Relaxed structures: amorphous Al61Ca17B14Si8 oxide

A learned potential made each cell by melting and quenching, and DFT then relaxed it at 0 K.

A cell of the glass, with its volume free (Al24B6Ca7O58Si3), relaxed in r2SCAN+rVV10:
98
Lattice="10.7251 0 0 0 10.7251 0 0 0 10.7251" pbc="T T T"
Ca 1.03 2.29 0.047
O 8.135 0.071 0.301
Al 2.289 5.871 0.422
Al 6.406 10.558 0.408
O 9.097 5.646 0.533
Al 5.214 7.441 0.55
O 2.705 4.133 0.583
Si 9.494 4.073 0.668
Al 10.075 7.099 0.722
O 0.101 0.048 0.898
O 6.199 8.852 0.895
O 8.062 3.388 1.04
O 3.581 6.918 1.104
O 0.914 6.394 1.427
O 9.108 8.397 1.425
O 10.714 3.658 1.601
O 6.305 6.488 1.586
O 5.618 0.728 1.7
Al 9.191 10.475 1.704
B 1.039 0.196 1.937
O 1.813 1.331 1.972
Ca 3.909 2.151 2.029
O 5.578 3.696 2.027
Al 7.445 8.183 2.131
Al 7.222 3.239 2.54
Al 5.749 5.286 2.745
O 7.763 9.896 2.811
Al 3.473 7.211 2.85
O 4.216 8.773 2.893
O 1.14 9.976 2.902
O 9.629 0.982 3.015
Al 6.517 0.35 3.132
Al 0.804 6.165 3.257
O 7.389 1.798 3.5
Ca 0.647 2.782 3.532
O 7.281 4.767 3.508
O 4.232 5.724 3.51
O 9.893 6.379 3.538
O 1.95 7.505 3.653
O 7.493 7.524 3.79
B 8.854 1.573 4.063
O 3.165 2.977 4.067
Al 8.345 6.047 4.127
O 1.579 4.909 4.16
Al 1.601 9.123 4.289
O 9.239 2.958 4.392
Si 4.587 9.226 4.38
O 5.613 10.428 4.432
Al 3.224 4.895 4.827
Ca 8.645 9.232 4.886
B 3.023 2.158 5.12
O 5.052 7.916 5.148
O 3.143 9.763 5.135
O 8.774 0.771 5.292
O 0.236 8.998 5.363
O 4.225 1.602 5.688
O 1.844 1.742 5.672
Al 8.289 3.611 5.732
O 8.478 5.375 5.789
O 6.632 3.098 5.89
O 3.378 6.383 5.933
B 4.575 7.025 6.067
O 4.132 4.058 6.214
Al 3.814 0.022 6.523
Si 5.178 2.839 6.457
B 0.047 8.228 6.492
O 9.432 7.831 6.712
Al 9.145 1.163 6.978
O 9.244 2.98 7.132
O 5.387 6.771 7.122
O 5.201 10.019 7.109
Al 8.94 6.206 7.276
O 1.033 7.895 7.34
Al 1.407 1.452 7.412
O 10.664 0.544 7.626
O 7.95 0.416 7.936
O 10.43 5.492 7.946
O 2.938 0.645 7.955
O 5.187 2.314 7.961
Ca 3.81 5.484 8.144
Al 6.492 10.269 8.198
O 1.226 2.94 8.298
Al 10.397 3.745 8.28
O 7.678 5.99 8.438
Al 6.458 7.247 8.422
Al 0.68 6.843 8.693
O 7.222 8.762 8.67
Al 4.292 1.292 9.031
Ca 9.316 9.729 9.339
O 2.066 6.127 9.449
O 5.534 0.18 9.631
O 5.362 6.819 9.698
O 10.455 7.719 9.847
O 9.871 3.484 9.911
O 4.63 4.25 9.855
O 3.509 2.169 10.346
Ca 6.79 4.9 10.354
B 3.664 3.576 10.456

A cell of the glass, with its volume free (Al25B5Ca7O58Si3), relaxed in r2SCAN+rVV10:
98
Lattice="10.5538 0 0 0 10.5538 0 0 0 10.5538" pbc="T T T"
Al 0.324 8.839 0.024
O 10.284 10.475 0.059
O 6.72 7.978 0.364
O 4.093 7.224 0.576
Al 5.767 6.42 0.735
O 3.924 10.332 0.768
O 1.303 6.425 0.875
Ca 9.614 5.785 1.046
Al 2.956 5.72 1.111
O 1.665 8.781 1.181
O 7.36 5.492 1.256
O 6.717 10.524 1.343
O 4.667 4.942 1.443
Al 3.495 8.685 1.383
O 1.321 1.815 1.738
Al 5.113 0.307 1.945
B 1.321 7.493 1.905
Al 6.82 8.752 1.977
Ca 8.79 0.711 2.095
O 2.495 4.395 2.421
O 10.107 4.004 2.473
B 7.265 5.989 2.514
O 5.317 1.921 2.585
O 6.294 6.977 2.647
O 2.678 7.296 2.598
O 0.136 7.536 2.625
Al 1.124 3.343 2.717
O 8.359 9.069 2.718
O 5.049 9.167 2.699
O 7.689 2.56 2.851
B 6.334 2.778 2.989
Si 1.333 0.868 3.105
Al 4.203 4.164 3.095
O 0.146 10.351 3.126
O 2.844 0.315 3.394
Al 8.708 3.924 3.498
O 5.95 3.964 3.541
O 8.084 5.589 3.537
Al 9.87 8.77 3.566
O 1.044 2.17 4.099
Al 2.869 6.77 4.236
O 3.739 2.926 4.369
O 3.978 5.403 4.493
Al 5.145 8.958 4.465
Al 3.698 1.212 4.645
O 5.205 0.184 4.906
O 1.339 6.301 4.871
O 3.756 8.05 5.038
Ca 6.332 5.781 5.145
O 8.866 3.449 5.162
O 6.478 8.145 5.2
O 9.733 8.776 5.266
O 9.214 1.124 5.521
B 8.443 2.238 5.633
Al 3.645 4.046 5.725
O 7.1 2.075 6.079
O 2.931 1.221 6.19
Al 6.253 0.465 6.35
O 1.995 4.167 6.329
Si 1.423 5.717 6.346
Al 9.276 10.06 6.271
Ca 0.717 2.119 6.381
O 5.009 4.077 6.777
Al 3.752 7.869 6.848
O 7.553 9.938 6.809
Al 6.512 8.411 6.956
O 2.564 9.22 7.011
O 5.279 6.918 7.148
O 7.548 5.164 7.174
O 0.06 5.735 7.214
O 2.551 6.557 7.206
O 4.982 9.408 7.229
Al 3.703 0.216 7.397
Al 6.125 2.924 7.38
O 0.083 10.41 7.401
O 5.259 1.289 7.601
O 9.577 3.021 7.7
Al 9.216 4.793 7.657
Si 1.42 9.748 8.029
Al 6.4 6.038 8.197
O 7.369 7.597 8.317
O 2.384 0.397 8.669
O 7.027 2.934 8.841
O 1.137 8.54 9.057
Ca 1.354 6.167 9.164
Al 8.716 3.052 9.26
O 9.281 4.735 9.508
O 8.188 10.073 9.495
O 5.69 5.457 9.678
Ca 6.281 1.046 9.836
Al 8.008 8.321 9.775
B 9.129 0.346 10.037
O 2.892 4.774 10.107
O 8.788 1.664 10.328
O 4.626 2.489 10.268
Al 4.55 4.192 10.268
O 9.522 7.753 10.415
Ca 2.678 1.526 10.541

A cell of the glass, with its volume free (Al24B6Ca7O58Si3), relaxed in r2SCAN+rVV10:
98
Lattice="10.3787 0 0 0 10.3787 0 0 0 10.3787" pbc="T T T"
B 1.738 3.982 0.098
Si 7.588 7.987 0.081
O 0.715 8.627 0.077
O 7.049 4.958 0.421
Al 3.632 6.059 0.52
Al 9.856 9.906 0.468
O 8.771 6.97 0.638
O 9.079 2.578 0.885
Ca 5.241 10.001 0.862
O 0.714 5.887 0.961
O 3.042 9.992 1.028
Al 7.181 2.037 1.289
Al 3.823 2.925 1.296
O 2.075 3.412 1.287
O 6.559 8.248 1.283
O 0.202 0.833 1.529
O 4.604 4.613 1.464
O 5.334 1.851 1.645
B 10.058 2.02 1.795
Si 6.213 4.738 1.804
Ca 9.271 4.768 1.861
O 2.744 6.641 1.985
B 1.434 6.263 2.101
O 9.142 9.276 2.142
O 7.78 0.845 2.429
O 7.076 3.469 2.398
O 10.34 2.806 2.888
B 8.745 10.348 2.893
O 3.334 2.335 2.996
O 6.266 5.83 2.989
Ca 7.831 7.551 3.036
Ca 2.691 8.966 2.972
O 4.641 10.059 3.228
Al 4.796 1.41 3.272
O 0.739 6.273 3.262
Al 1.649 2.658 3.561
O 8.625 5.353 3.924
O 9.168 0.209 4.185
Ca 8.038 2.311 4.411
O 0.913 8.682 4.522
O 1.537 1.1 4.58
O 5.828 1.287 4.672
O 4.119 8.162 4.707
O 1.781 3.856 4.84
Al 6.244 5.489 4.756
Al 0.885 6.989 4.859
Al 4.981 9.744 4.953
Al 0.291 10.215 5.045
B 9.236 5.124 5.086
O 4.497 5.589 5.21
O 6.914 7.062 5.223
O 3.996 2.742 5.648
O 6.55 3.948 5.559
Al 3.242 4.359 5.662
O 9.213 3.953 5.785
O 9.884 6.228 5.779
O 2.281 6.52 5.772
Si 3.826 7.024 5.786
Al 2.703 1.543 5.9
O 6.432 9.322 5.88
B 7.12 8.155 6.037
O 3.677 0.016 6.087
Al 5.688 2.301 6.141
O 7.392 1.958 6.68
O 10.287 10.234 6.746
O 8.16 8.166 6.939
Al 7.833 3.678 7.075
O 4.438 7.403 7.208
O 1.714 1.876 7.292
Ca 0.73 4.067 7.352
O 3.031 4.466 7.381
Al 9 6.683 7.356
Ca 8.063 0.025 7.741
O 5.046 1.404 7.694
O 7.79 5.441 7.681
Al 4.072 10.297 7.839
Al 0.957 0.47 7.991
O 9.022 3.188 8.291
O 6.004 3.827 8.316
O 10.239 6.58 8.538
O 2.417 9.953 8.55
Al 3.952 4.32 8.807
Al 4.899 7.621 8.874
O 5.085 9.402 8.936
Al 5.678 2.266 9.07
Al 6.647 5.392 9.098
O 6.737 7.273 9.238
O 10.189 0.74 9.346
O 4.865 5.769 9.415
Al 9.751 2.448 9.603
O 0.752 3.527 9.681
O 4.177 2.828 9.865
O 8.405 9.289 9.901
O 6.916 1.524 10.006
O 2.626 4.924 9.951
O 3.473 7.635 10.027
Al 2.432 9.076 10.115
Al 10.362 7.014 10.191

A cell of the glass, with its volume free (Al25B5Ca7O60Si4), relaxed in r2SCAN+rVV10:
101
Lattice="10.6515 0 0 0 10.6515 0 0 0 10.6515" pbc="T T T"
Al 2.919 5.153 0.052
Al 1.595 2.291 0.162
B 4.035 1.061 0.344
O 0.6 8.251 0.297
O 8.39 6.694 0.573
O 1.671 4.009 0.67
Al 5.89 5.144 0.669
O 0.254 1.424 0.848
O 8.126 1.632 0.756
O 7.174 9.331 0.763
O 3.121 6.689 0.857
O 5.201 0.874 1.04
O 2.919 1.512 1.053
Al 6.857 0.354 1.253
O 6.987 3.991 1.324
O 9.605 4.034 1.263
O 4.305 4.484 1.256
O 5.915 6.796 1.368
Al 4.344 7.842 1.45
Si 8.263 3.103 1.566
Al 7.341 7.801 1.604
Al 9.26 5.744 1.742
O 2.675 8.928 1.941
O 0.28 6.225 1.956
Al 1.073 7.92 2.026
Al 0.865 4.557 2.155
Ca 1.347 0.274 2.536
O 10.572 9.166 2.654
Si 4.003 4.634 2.894
O 6.981 0.457 2.953
O 2.386 4.886 3.119
O 4.886 8.447 3.067
O 8.38 2.736 3.156
O 7.979 7.993 3.206
O 8.607 5.444 3.337
Ca 4.844 0.934 3.505
O 4.814 5.781 3.618
O 4.293 3.238 3.661
O 0.231 3.98 3.751
O 1.711 7.684 3.829
Al 3.181 8.736 3.764
Al 9.28 9.052 3.768
Al 7.912 1.307 4.181
Al 9.189 3.92 4.322
O 2.925 10.391 4.27
O 9.133 0.029 4.441
Al 5.351 7.249 4.358
O 1.152 1.244 4.697
Al 8.31 6.547 4.727
Al 1.549 4.657 4.755
B 3.875 3.121 5.107
O 9.663 7.814 5.08
B 2.464 0.789 5.254
O 6.567 1.456 5.292
O 3.62 1.716 5.258
Al 0.776 7.501 5.278
O 4.018 7.984 5.263
O 9.166 2.416 5.427
O 6.711 6.895 5.403
Al 10.254 1.014 5.485
O 2.76 3.852 5.627
O 8.757 5.002 5.709
O 0.912 5.869 5.8
O 5.034 3.545 5.993
Si 6.065 2.369 6.522
O 1.609 8.386 6.617
O 2.294 0.472 6.666
Al 3.403 8.058 6.856
O 10.225 10.592 6.859
Al 8.794 3.954 7.182
O 7.187 3.248 7.287
Ca 5.957 5.394 7.338
Al 1.151 10.006 7.318
O 5.137 1.493 7.495
O 10.559 3.619 7.517
O 3.806 6.425 7.504
Ca 3.079 2.523 7.596
Ca 8.358 9.465 7.798
Ca 0.15 6.023 7.952
O 3.979 9.236 7.969
Al 4.837 0.06 8.42
O 8.691 5.304 8.385
B 3.177 5.723 8.49
B 0.054 2.743 8.562
O 9.943 7.993 8.599
O 7.159 7.765 8.891
O 6.465 10.308 8.892
O 1.146 9.83 9.045
O 9.584 2.18 9.081
O 1.323 2.48 9.079
O 3.654 4.557 9.081
O 2.075 6.208 9.17
Al 7.808 6.276 9.517
O 3.854 0.858 9.66
O 6.296 5.368 9.663
Si 10.539 8.987 9.724
Ca 2.709 8.485 9.95
Al 6.284 8.895 9.878
O 9.366 10.101 9.968
Al 9.563 1.103 10.441
O 4.747 8.724 10.633

A cell of the glass, with its volume free (Al24B6Ca6O57Si3), relaxed in r2SCAN+rVV10:
96
Lattice="10.5871 0 0 0 10.5871 0 0 0 10.5871" pbc="T T T"
O 0.235 4.512 0
Al 1.687 3.322 0.131
Al 9.736 8.365 0.18
O 9.558 10.084 0.217
Al 6.262 5.061 0.363
O 5.94 3.339 0.622
O 3.022 4.32 0.632
Al 9.139 4.212 0.745
O 6.484 8.913 0.662
O 2.972 7.163 0.897
Al 5.751 10.444 1.05
O 1.92 9.496 1.317
O 1.427 2.18 1.393
O 9.432 2.661 1.505
Al 1.347 7.802 1.585
O 4.206 9.955 1.716
O 10.126 8.094 1.852
O 5.927 5.553 2.043
O 6.82 0.729 2.051
O 8.634 5.108 2.149
Ca 5.01 7.59 2.114
B 2.89 10.065 2.059
Si 0.082 2.046 2.271
Ca 8.636 9.943 2.419
Ca 4.258 3.746 2.531
O 10.479 0.538 2.885
Al 7.177 4.838 3.128
O 1.394 7.057 3.233
O 2.57 0.032 3.332
O 6.504 3.281 3.393
O 4.49 1.583 3.497
Al 6.279 1.599 3.451
Ca 9.525 6.725 3.45
B 2.478 6.259 3.656
O 0.502 2.628 3.787
O 2.276 4.895 3.84
O 8.011 8.39 3.794
O 3.64 6.923 3.899
Al 1.053 0.836 4.214
B 3.6 0.793 4.206
O 7.423 5.705 4.595
O 6.693 0.429 4.699
Al 0.906 4.102 4.72
O 2.597 1.643 4.927
O 10.045 4.964 5.034
O 4.14 10.302 5.095
Ca 2.484 8.525 5.239
Al 7.927 8.463 5.477
O 0.82 10.334 5.545
Si 5.658 10.33 5.676
Al 8.578 5.426 5.821
O 5.716 3.585 6.045
O 6.14 8.749 6.02
B 2.415 2.347 6.145
O 9.038 7.189 6.135
O 1.557 3.356 6.169
O 1.406 6.623 6.29
O 8.713 9.815 6.293
B 4.726 4.215 6.466
O 7.999 2.092 6.689
O 3.753 4.874 6.868
Al 10.389 10.105 6.939
O 5.786 0.458 7.132
Al 10.546 7.2 7.074
O 3.742 7.625 7.124
O 3.138 1.881 7.2
Al 7.976 0.504 7.282
Al 7.04 3.334 7.271
Al 2.744 6.209 7.293
O 7.88 4.894 7.36
Al 5.394 7.942 7.505
O 0.52 8.723 7.742
O 9.773 0.667 8.108
O 6.82 7.244 8.203
O 10.003 6.098 8.356
B 2.723 1.657 8.515
O 6.003 2.969 8.626
Al 4.979 0.182 8.677
Al 8.166 6.114 8.76
O 7.578 10.174 8.836
O 5.152 9.037 8.897
O 3.232 0.421 8.955
O 2.302 5.948 9.004
O 1.99 2.505 9.222
Al 8.916 0.546 9.639
Al 0.613 5.933 9.606
Al 6.965 8.601 9.557
Ca 2.429 8.902 9.553
O 8.456 7.604 9.892
O 8.027 2.009 10.002
Si 6.453 2.358 10.047
O 5.111 5.988 10.054
O 5.567 0.929 10.19
O 7.908 4.968 10.171
O 0.68 7.52 10.374
Al 3.449 5.819 10.459

A cell of the glass, with its volume free (Al24B6Ca7O58Si3), relaxed in r2SCAN+rVV10:
98
Lattice="10.5844 0 0 0 10.5844 0 0 0 10.5844" pbc="T T T"
O 2.969 2.111 0.132
O 3.757 4.651 0.247
O 1.147 5.591 0.226
O 0.609 8.284 0.294
Al 10.414 6.751 0.351
Al 7.491 6.936 0.396
Al 6.539 1.832 0.539
O 9.569 10.308 0.472
Ca 0.964 3.388 0.805
Al 2.758 6.053 0.751
O 7.419 8.629 0.795
Al 3.965 2.957 1.391
O 7.976 1.366 1.46
O 7.251 5.573 1.544
Al 0.306 9.536 1.517
O 5.18 1.606 1.635
Al 8.19 9.918 1.778
O 9.681 6.646 1.934
O 9.67 3.763 2.092
O 0.291 1.413 2.369
O 4.971 4.063 2.375
Al 9.237 2.111 2.48
Al 8.836 5.21 2.465
O 2.742 6.327 2.466
O 1.765 9.261 2.484
O 2.593 3.009 2.594
Si 6.247 4.92 2.704
O 9.555 9.168 2.697
O 4.026 10.036 2.793
Al 5.366 0.442 2.932
O 7.008 10.273 3.107
Al 2.06 7.674 3.288
Al 1.596 1.853 3.512
O 7.372 4.028 3.482
B 2.834 9.873 3.476
O 5.691 6.12 3.595
Al 9.588 7.58 3.654
Ca 3.465 4.778 3.939
O 8.636 6.09 4.023
O 2.254 0.395 4.185
O 8.767 1.748 4.199
O 0.646 7.328 4.191
O 5.688 1.289 4.455
O 2.942 8.685 4.45
Al 7.381 0.694 4.586
O 1.039 2.733 5.042
Al 8.095 4.726 4.955
O 9.047 8.37 5.213
Al 5.841 6.5 5.256
Al 9.884 2.336 5.539
Ca 0.824 9.281 5.452
O 3.75 3.196 5.634
O 6.318 8.122 5.582
O 9.365 3.996 5.75
O 4.193 6.189 5.732
Al 4.978 1.957 5.922
O 10.313 0.517 6.009
O 6.906 5.351 6.119
Si 7.757 8.773 6.093
O 7.509 10.376 6.062
Ca 4.228 8.896 6.243
Al 2.197 3.033 6.4
O 4.162 0.597 6.737
O 6.394 2.586 6.654
B 2.831 0.514 7.155
O 2.312 9.821 7.239
B 9.944 0.755 7.278
O 2.258 4.72 7.268
Al 3.842 5.6 7.306
O 9.481 2.067 7.361
Al 6.634 4.073 7.415
O 2.118 1.653 7.458
O 7.985 8.208 7.59
Ca 9.107 6.271 7.738
B 1.097 5.379 7.851
O 0.981 6.718 7.906
O 4.043 7.179 8.13
O 0.12 4.527 8.232
O 5.089 4.663 8.172
O 8.016 4.296 8.431
O 9.982 10.541 8.394
Al 9.467 3.348 8.574
Ca 1.856 8.609 9.104
O 5.44 9.002 9.326
Ca 7.991 9.531 9.301
Si 4.732 7.55 9.558
B 5.139 10.307 9.775
Al 10.441 0.742 9.932
O 10.064 2.428 9.945
Al 5.287 4.686 9.946
O 3.798 10.547 9.91
O 6.233 0.503 9.956
O 5.908 6.477 10.047
O 8.914 6.694 9.974
O 1.523 0.271 10.264
B 2.784 0.845 10.325
O 6.206 3.365 10.461
O 3.487 7.491 10.57
